Relaxed structures: amorphous Sn43Ge29In28 oxide

A learned potential made each cell by melting and quenching, and DFT then relaxed it at 0 K.

A cell of the glass, with its volume free (Ge10In10O65Sn15), relaxed in r2SCAN+rVV10:
100
Lattice="10.9098 0 0 0 10.9098 0 0 0 10.9098" pbc="T T T"
O 2.172 8.07 0.319
Sn 4.14 8.115 0.304
In 10.687 9.194 0.297
O 6.648 0.172 0.463
In 4.649 0.842 0.469
Sn 10.356 1.635 0.563
Sn 8.928 4.637 0.692
O 9.252 10.865 0.737
O 10.424 7.23 0.81
O 4.205 3.608 0.859
O 4.312 6.446 1.364
O 4.23 9.781 1.396
O 10.251 3.333 1.65
Ge 5.022 4.89 1.72
O 6.775 4.716 1.769
Ge 7.785 10.729 1.764
O 1.348 5.677 1.85
O 7.482 9.034 2.123
O 9.158 5.598 2.409
O 0.398 9.011 2.433
O 4.444 1.324 2.63
O 0.008 1.188 2.687
O 7.718 1.282 2.731
Sn 10.786 6.943 2.772
O 2.062 3.161 2.978
O 4.363 4.783 3.401
In 4.394 10.109 3.401
Sn 0.046 3.108 3.52
Sn 2.39 5.201 3.519
Ge 3.118 1.879 3.652
In 7.568 5.255 3.713
O 9.139 10.272 3.652
O 2.403 0.25 3.834
Sn 0.447 10.425 3.785
O 1.757 7.086 3.952
Sn 7.925 8.657 4.073
Ge 8.683 1.015 4.215
O 0.307 5.034 4.164
O 9.163 2.753 4.347
O 6.711 7.058 4.32
O 9.609 7.507 4.261
O 6.226 10.211 4.343
O 3.981 8.546 4.676
O 6.585 3.68 4.796
Ge 2.411 8.132 5.197
O 10.316 0.487 5.311
O 3.534 2.44 5.281
O 0.827 2.599 5.377
O 1.147 9.362 5.407
O 2.703 4.849 5.524
O 8.618 5.087 5.548
In 4.813 4.133 5.638
O 7.738 1.188 5.707
Sn 8.085 3.257 6.125
In 10.455 5.828 6.089
O 7.682 9.012 6.098
Sn 6.446 10.623 6.322
In 6.284 7.402 6.368
Ge 2.126 3.378 6.488
O 4.933 5.947 6.64
Ge 0.059 1.378 6.675
O 2.18 7.471 6.825
O 10.003 7.643 7.01
O 5.174 1.105 7.059
O 5.15 9.157 7.073
O 9.715 2.521 7.299
O 1.7 1.825 7.421
O 0.885 4.478 7.377
In 0.635 8.926 7.533
O 6.929 3.238 7.716
O 3.583 3.757 7.694
In 3.263 5.999 7.895
O 0.042 0.044 7.956
O 9.335 5.247 8.007
O 7.257 0.236 8.32
Ge 6.244 1.74 8.328
O 7.196 7.181 8.279
O 2.445 10.025 8.274
Ge 4.047 9.326 8.417
Sn 10.363 3.78 8.85
Sn 9.294 7.08 8.863
O 3.902 7.698 9.088
Sn 1.629 0.777 9.195
O 0.383 7.615 9.295
O 5.246 5.225 9.545
O 2.519 5.182 9.735
Ge 6.474 6.4 9.712
O 4.846 10.129 9.741
O 5.533 2.268 9.828
O 0.483 2.359 9.828
Sn 3.928 3.615 9.79
O 8.964 8.852 9.777
In 7.073 9.686 9.856
O 3.092 1.714 10.182
O 8.936 2.983 10.381
O 10.623 5.06 10.399
O 8.076 5.978 10.351
O 6.102 7.871 10.654
Sn 1.224 6.36 10.806
O 0.797 0.064 10.887

A cell of the glass, with its volume free (Ge10In10O65Sn15), relaxed in r2SCAN+rVV10:
100
Lattice="10.8451 0 0 0 10.8451 0 0 0 10.8451" pbc="T T T"
O 6.159 5.277 0.138
O 2.877 7.055 0.117
O 3.848 9.774 0.183
O 9.223 0.087 0.291
Sn 7.088 7.053 0.26
Sn 7.356 3.695 0.632
Sn 0.836 6.924 0.621
O 1.043 0.484 0.662
O 8.692 5.286 0.859
Sn 4.259 5.601 0.898
O 7.414 8.923 0.903
O 6.487 0.436 1.068
Sn 10.656 9.691 1.056
O 1.795 3.559 1.169
O 5.197 7.483 1.188
O 9.886 7.772 1.34
Ge 1.649 1.909 1.647
Sn 3.415 8.479 1.664
O 4.752 3.924 1.806
O 1.442 8.625 1.818
O 7.888 2.757 2.217
O 0.429 5.799 2.405
O 7.361 6.755 2.369
O 3.158 1.513 2.492
Sn 9.267 6.276 2.64
O 3.375 6.542 2.589
Sn 7.267 1.06 2.924
O 0.389 2.221 2.883
O 10.151 10.335 2.946
In 6.278 8.38 2.969
O 4.417 9.457 3.081
Sn 4.262 3.148 3.517
O 5.508 1.473 3.661
O 7.53 9.951 3.657
Sn 0.651 4.464 3.991
O 2.678 4.48 3.997
In 3.735 0.261 4.148
O 9.505 5.029 4.215
Ge 3.903 6.044 4.22
Ge 9.206 9.464 4.23
O 9.288 7.727 4.302
O 8.624 1.541 4.442
O 5.172 4.772 4.384
Sn 10.752 1.041 4.458
O 5.422 7.243 4.529
O 1.683 0.108 4.856
O 3.628 2.178 5.169
O 0.46 2.832 5.312
O 2.998 7.099 5.321
O 9.824 10.405 5.54
O 7.122 3.411 5.664
O 0.739 5.605 5.73
O 3.826 10.129 6.04
Ge 7.904 1.967 6.061
In 9.584 6.385 6.1
In 4.757 8.293 6.139
In 6.138 5.026 6.367
O 6.785 0.725 6.603
Ge 2.137 10.388 6.593
O 3.91 4.903 6.704
O 7.47 6.619 6.721
O 1.024 9.055 6.692
Sn 3.216 2.959 6.884
Sn 2.261 6.202 7.012
O 6.547 8.989 7.054
O 9.246 1.892 7.206
In 10.788 3.326 7.235
O 2.027 1.226 7.343
O 9.439 8.097 7.484
O 9.549 4.876 7.572
O 1.818 4.114 7.838
O 3.781 7.472 7.804
Ge 6.706 10.553 8.028
Ge 7.621 7.81 8.12
O 4.567 2.506 8.212
O 0.937 6.988 8.239
Ge 0.174 8.664 8.269
O 6.405 4.695 8.39
O 2.558 9.854 8.589
O 10.734 10.545 8.699
O 5.152 10.463 8.9
O 7.877 9.473 9.046
O 0.393 2.339 9.247
Ge 5.197 3.825 9.213
In 9.345 1.373 9.294
Sn 4.148 8.694 9.332
Sn 1.586 0.603 9.368
O 7.293 0.847 9.42
O 5.97 7.71 9.411
O 8.351 6.899 9.544
In 9.411 5.12 9.594
O 3.781 4.703 9.935
O 8.657 3.219 10.04
In 1.849 3.792 9.992
O 0.374 8.566 10.18
O 2.927 1.762 10.286
O 0.483 5.355 10.33
O 5.798 2.764 10.512
In 4.8 0.92 10.605
Ge 7.59 10.347 10.737

A cell of the glass, with its volume free (Ge10In10O65Sn15), relaxed in r2SCAN+rVV10:
100
Lattice="10.8408 0 0 0 10.8408 0 0 0 10.8408" pbc="T T T"
O 0.04 9.75 0.039
O 1.162 3.433 0.128
O 0.514 6.261 0.265
O 2.501 8.341 0.437
Sn 9.885 2.892 0.525
O 7.676 2.386 0.765
In 5.7 3.23 0.999
O 5.252 7.403 1.074
Sn 9.67 6.858 1.229
Sn 2.152 1.981 1.344
O 0.262 1.397 1.429
Sn 1.946 5.633 1.518
O 4.1 2.047 1.612
Ge 3.765 8.248 1.598
O 5.139 5.075 1.711
In 7.127 9.641 1.722
O 4.583 9.765 1.846
O 8.688 0.411 1.905
Sn 10.424 10.285 1.933
O 9.201 8.653 1.952
O 8.241 5.852 2.149
O 9.384 3.207 2.503
O 2.102 3.833 2.49
O 6.416 0.636 2.604
O 2.903 7.021 2.636
O 2.415 0.375 2.689
Ge 7.802 1.849 2.67
O 0.114 6.057 2.722
In 6.156 6.431 2.939
Sn 4.476 0.538 3.045
O 6.595 3.173 3.078
O 6.586 8.461 3.236
O 0.936 9.264 3.177
Sn 9.253 4.973 3.682
O 10.376 0.246 3.988
Ge 1.35 0.048 4.112
O 1.136 1.96 4.297
O 3.876 2.008 4.27
In 0.543 7.524 4.328
O 8.381 1.827 4.404
Sn 2.624 3.542 4.445
O 7.304 5.423 4.511
O 4.832 7.247 4.582
Ge 10.194 1.966 4.663
O 4.373 4.696 4.686
O 4.744 10.395 4.816
O 10.308 3.755 4.928
Sn 6.135 3.788 5.002
O 1.93 5.418 5
O 9.897 6.305 5.06
Sn 6.037 8.919 5.164
O 7.962 8.218 5.348
Ge 3.47 6.395 5.386
O 2.21 7.812 5.568
O 2.087 10.626 5.679
O 5.749 2.043 5.95
O 10.56 9.084 5.961
O 7.536 10.518 6.059
In 3.768 1.153 6.207
O 9.824 1.637 6.444
O 2.402 3.05 6.371
O 7.671 3.679 6.374
In 8.277 6.395 6.399
Sn 7.653 1.636 6.464
Ge 8.835 9.308 6.557
In 0.591 4.306 6.687
Sn 1.505 9.081 7.011
O 3.907 6.104 7.055
O 5.639 8.465 7.064
O 9.603 5.18 7.609
O 6.651 5.82 7.582
Ge 5.256 6.947 7.812
O 8.634 8.032 7.781
O 4.317 0.54 8.043
O 9.125 10.525 8.075
Sn 10.514 1.144 8.275
O 2.965 8.904 8.333
O 1.176 10.766 8.283
O 0.631 2.867 8.405
O 1.526 5.232 8.446
O 7.544 2.147 8.451
In 7.692 4.341 8.725
O 0.421 8.213 8.72
In 10.572 6.212 9.14
Ge 1.911 3.779 9.349
O 3.461 2.987 9.394
Ge 3.987 1.289 9.53
O 4.979 7.052 9.504
In 9.268 9.01 9.555
Sn 1.817 9.493 9.861
O 9.563 1.382 10.041
Sn 7.488 1.015 10.068
O 9.305 4.368 10.197
O 6.054 4.557 10.182
O 8.927 7.104 10.27
O 5.531 1.429 10.393
O 7.528 9.942 10.515
O 2.667 0.59 10.551
O 3.19 5.295 10.814
Ge 4.933 5.871 10.829

A cell of the glass, with its volume free (Ge11In10O67Sn15), relaxed in r2SCAN+rVV10:
103
Lattice="11.0247 0 0 0 11.0247 0 0 0 11.0247" pbc="T T T"
Sn 3.891 1.869 0.12
O 7.357 8.723 0.173
O 2.365 3.433 0.368
Sn 9.835 0.635 0.473
In 5.908 4.525 0.542
Sn 5.557 9.554 0.518
Ge 9.24 4.069 0.693
O 4.185 7.997 0.667
O 5.321 0.465 0.987
O 0.645 8.398 1.323
O 9.629 2.447 1.414
O 7.744 4.668 1.515
O 4.738 3.035 1.618
O 4.162 5.553 1.61
O 2.966 0.937 1.743
Sn 1.894 10.209 1.66
O 8.814 10.347 1.697
O 0.226 0.226 1.902
O 10.137 4.821 2.138
O 9.024 7.513 2.083
Ge 7.881 8.859 2.071
Ge 3.608 7.162 2.199
In 2.86 4.123 2.375
O 6.12 9.088 2.429
O 1.97 6.449 2.597
O 3.171 8.999 2.674
Sn 4.859 1.481 2.886
Ge 0.559 7.513 2.888
Sn 8.644 5.891 3.194
O 6.672 6.233 3.153
O 1.134 3.282 3.288
Sn 10.174 3.075 3.378
In 9.98 10.426 3.459
O 6.579 1.947 3.813
O 0.628 9.077 3.77
O 3.6 2.814 3.898
O 4.227 6.98 3.918
O 9.383 1.332 3.961
O 8.276 9.282 3.989
O 10.653 6.547 4.053
O 4.92 0.129 4.334
O 8.817 4.213 4.346
In 4.561 9.195 4.303
O 1.949 0.281 4.495
Ge 5.802 6.415 4.611
Sn 1.934 2.202 4.835
O 8.362 6.724 5.241
Ge 6.327 1.069 5.345
O 5.922 8.006 5.427
O 10.963 2.535 5.464
O 10.39 10.642 5.565
O 3.021 8.852 5.657
Sn 1.256 9.88 5.673
O 5.976 5.177 5.828
Ge 9.73 1.284 5.853
Sn 7.716 8.753 5.88
O 7.975 1.772 6.099
In 7.722 3.917 6.09
Sn 10.192 6.948 6.085
O 6.685 10.521 6.177
O 5.161 1.991 6.258
O 2.309 5.486 6.253
O 0.818 8.04 6.382
O 2.462 2.555 6.672
Sn 2.663 7.334 6.901
O 9.308 8.531 7.01
Ge 2.479 4.14 7.364
O 4.202 10.376 7.358
O 10.839 5.844 7.525
O 9.222 3.643 7.583
O 9.752 0.925 7.686
O 1.296 10.65 7.728
O 4.383 6.969 7.825
O 6.656 3.54 7.93
O 6.905 8.881 8.005
Ge 5.841 10.272 7.99
O 4.06 4.187 8.121
In 5.934 5.549 8.066
Sn 4.988 2.363 8.198
O 7.898 6.303 8.249
O 6.332 0.837 8.575
Ge 10.842 0.004 8.716
O 1.363 3.953 8.692
In 8.17 2.17 8.767
O 2.309 8.232 8.764
Sn 9.491 5.184 8.853
Sn 2.977 10.27 8.946
O 3.426 1.224 9.3
In 8.434 8.224 9.268
O 10.261 9.541 9.513
O 4.879 9.638 9.659
In 3.859 7.003 9.89
O 9.88 6.895 10.002
O 0.24 1.003 10.091
O 5.59 5.923 10.103
O 8.387 0.782 10.241
O 5.287 2.921 10.172
O 8.34 3.95 10.158
In 0.626 7.987 10.233
Ge 1.423 4.478 10.339
O 1.954 6.167 10.46
O 10.702 4.411 10.566
O 2.068 9.868 10.712

A cell of the glass, with its volume free (Ge10In10O67Sn16), relaxed in r2SCAN+rVV10:
103
Lattice="10.9471 0 0 0 10.9471 0 0 0 10.9471" pbc="T T T"
Sn 7.97 0.371 0.141
Sn 10.28 3.279 0.185
O 5.733 6.6 0.382
Ge 2.559 10.088 0.444
O 1.807 6.405 0.582
Ge 5.267 8.27 0.645
In 7.612 5.546 0.67
O 10.144 10.371 0.776
O 6.008 0.694 0.9
O 3.956 4.567 0.947
Ge 2.241 4.717 1.001
O 3.628 8.799 1.069
O 9.573 4.854 1.266
In 5.026 2.657 1.36
O 10.682 2.003 1.604
O 6.875 3.643 1.578
O 1.752 10.92 1.702
In 10.721 6.529 1.83
O 6.09 8.81 2.139
O 8.129 10.867 2.09
Ge 9.686 9.677 2.343
O 1.299 4.734 2.487
O 8.789 8.176 2.545
O 0.289 8.54 2.455
O 7.426 5.921 2.75
O 3.525 2.31 2.803
Sn 6.257 0.035 2.898
Ge 10.33 1.5 3.2
O 4.359 10.497 3.308
Sn 2.588 0.571 3.377
Sn 7.315 3.951 3.489
O 6.148 1.982 3.605
Sn 7.131 7.736 3.587
O 8.901 2.373 3.715
O 10.156 10.736 3.651
O 10.689 6.425 3.942
O 0.954 1.565 4.081
O 2.216 7.093 4.052
Ge 0.868 8.3 4.126
In 3.807 8.581 4.099
O 1.978 9.707 4.193
O 5.315 7.243 4.393
O 7.016 9.786 4.438
Sn 1.328 5.141 4.472
In 4.453 2.807 4.723
O 5.671 4.466 4.681
O 8.335 4.565 5.086
O 0.159 3.629 5.232
O 3.153 1.273 5.343
O 2.776 4.052 5.471
O 7.641 7.124 5.455
O 10.814 8.543 5.598
In 9.543 6.281 5.673
In 9.169 2.825 5.769
Sn 5.838 6.079 6.041
O 5.456 0.404 6.083
Sn 1.298 2.074 6.116
O 3.749 9.264 6.055
Ge 6.98 10.512 6.097
O 8.15 0.845 6.256
O 0.828 5.96 6.299
O 3.795 6.345 6.689
Ge 3.777 0.066 6.804
O 10.444 1.531 6.812
O 1.81 0.068 6.971
Sn 0.566 9.454 7.258
Sn 2.266 5.069 7.37
O 7.708 9.551 7.381
O 6.229 4.83 7.538
O 8.954 5.616 7.549
O 8.263 2.927 7.709
O 5.877 7.516 7.674
Sn 3.953 8.133 7.729
O 1.491 3.173 7.787
O 3.924 1.552 7.866
O 1.96 8.278 8.115
Sn 8.954 1.056 8.172
O 10.219 8.147 8.345
O 4.396 10.026 8.26
Ge 7.764 4.461 8.377
O 10.483 10.632 8.659
O 3.391 4.496 8.876
Sn 7.166 8.421 8.925
O 1.099 5.983 9.015
Sn 10.014 6.271 9.144
O 7.184 0.698 9.229
In 2.765 2.503 9.365
In 5.099 0.619 9.521
O 9.635 4.352 9.577
O 3.735 7.181 9.599
O 8.026 6.778 9.705
In 4.966 5.088 9.934
Ge 1.997 7.273 9.904
O 6.948 4.366 9.964
Sn 10.314 9.21 10.145
O 9.303 1.696 10.229
O 5.784 9.202 10.209
O 8.329 9.488 10.221
O 3.101 0.401 10.335
O 4.696 2.595 10.273
O 1.437 8.949 10.513
O 1.393 3.523 10.884
O 10.335 7.314 10.876
